Relaxed crystal structures

W2Fe3Si (P63/mmc), no spin, relaxed in r2SCAN:
{"group": "P6_3/mmc", "cell": {"a": 4.739, "c": 7.374}, "sites": [["W", "4f", "1/3", "2/3", 0.0602], ["Fe", "6h", 0.8287, 0.6574, 0.25], ["Si", "2a", 0, 0, 0]]}

Re2Be3Si (P63/mmc), relaxed in r2SCAN:
{"group": "P6_3/mmc", "cell": {"a": 4.419, "c": 7.391}, "sites": [["Re", "4f", "1/3", "2/3", 0.0666], ["Be", "6h", 0.8283, 0.6566, 0.25], ["Si", "2a", 0, 0, 0]]}

Re2Co3Si (P63/mmc), relaxed in r2SCAN:
{"group": "P6_3/mmc", "cell": {"a": 4.659, "c": 7.271}, "sites": [["Re", "4f", "1/3", "2/3", 0.0678], ["Co", "6h", 0.8287, 0.6574, 0.25], ["Si", "2a", 0, 0, 0]]}

Re2Co3Be (P63/mmc), no spin, relaxed in r2SCAN:
{"group": "P6_3/mmc", "cell": {"a": 4.613, "c": 7.094}, "sites": [["Re", "4f", "1/3", "2/3", 0.0647], ["Co", "6h", 0.8314, 0.6628, 0.25], ["Be", "2a", 0, 0, 0]]}

Co3Os2Si (P63/mmc), relaxed in r2SCAN:
{"group": "P6_3/mmc", "cell": {"a": 4.691, "c": 7.303}, "sites": [["Os", "4f", "1/3", "2/3", 0.0673], ["Co", "6h", 0.8284, 0.6568, 0.25], ["Si", "2a", 0, 0, 0]]}
